Relaxed structures from a DFT study of the gas-phase abstraction Ru(Me-amd)2(CO)2 + H → Ru(CH3NC(CH2)NCH3)(Me-amd)(CO)2 + H2; Me-amd: N,N'-dimethylacetamidinate

They can include metastable forms and fragments. Learned potentials proposed many of the starting structures.

A free molecule (10 C, 17 H, 4 N, 2 O and 1 Ru atoms, doublet), relaxed in ωB97X-D3(BJ):
34
pbc="F F F"
Ru 1.141 0.18 0.646
C 0.261 1.399 -3.022
H 0.912 1.133 -3.855
H -0.695 1.878 -3.238
C 0.649 1.13 -1.668
N -0.083 1.394 -0.576
C -1.476 1.749 -0.613
H -1.665 2.655 -1.217
H -2.12 0.939 -1.01
H -1.813 1.965 0.411
N 1.782 0.524 -1.297
C 2.795 0.022 -2.185
H 3.748 -0.054 -1.64
H 2.961 0.687 -3.049
H 2.552 -0.987 -2.569
C -0.748 -1.954 -1.021
H -1.477 -2.759 -0.824
H -1.235 -1.216 -1.688
H 0.09 -2.395 -1.582
N -0.25 -1.354 0.187
C -0.983 -1.087 1.261
C -2.378 -1.603 1.487
H -2.673 -1.528 2.541
H -3.094 -1.018 0.888
H -2.458 -2.654 1.175
N -0.324 -0.267 2.062
C -0.804 0.333 3.277
H -1.563 -0.286 3.783
H -1.244 1.332 3.098
H 0.035 0.465 3.978
C 2.388 -1.035 1.335
O 3.152 -1.798 1.72
C 2.048 1.649 1.372
O 2.569 2.56 1.834

The reactants' complex (10 C, 19 H, 4 N, 2 O and 1 Ru atoms, doublet), relaxed in ωB97X-D3(BJ):
36
pbc="F F F"
Ru 1.225 -0.382 -0.399
C -0.208 1.935 1.482
H 0.191 2.742 0.848
H -1.274 1.801 1.211
H -0.173 2.289 2.528
N 0.572 0.745 1.276
C 0.497 -0.337 2.043
C -0.208 -0.376 3.371
H 0.049 0.51 3.968
H 0.049 -1.274 3.946
H -1.298 -0.368 3.213
N 1.079 -1.359 1.439
C 1.136 -2.721 1.893
H 0.322 -3.332 1.46
H 2.089 -3.175 1.58
H 1.074 -2.804 2.991
C -2.042 -0.94 -0.27
H -2.362 -0.287 0.567
H -2.888 -1.012 -0.977
H -1.875 -1.946 0.145
N -0.834 -0.485 -0.901
C -0.756 0.591 -1.676
C -1.956 1.332 -2.2
H -2.448 1.871 -1.375
H -1.685 2.061 -2.974
H -2.687 0.627 -2.621
N 0.51 0.919 -1.865
C 1.02 2.062 -2.571
H 0.316 2.439 -3.332
H 1.257 2.896 -1.885
H 1.953 1.789 -3.09
C 3.01 0.116 -0.153
O 4.095 0.456 -0.005
C 1.683 -1.727 -1.615
O 1.943 -2.576 -2.341
H -1.377 -2.081 -3.713
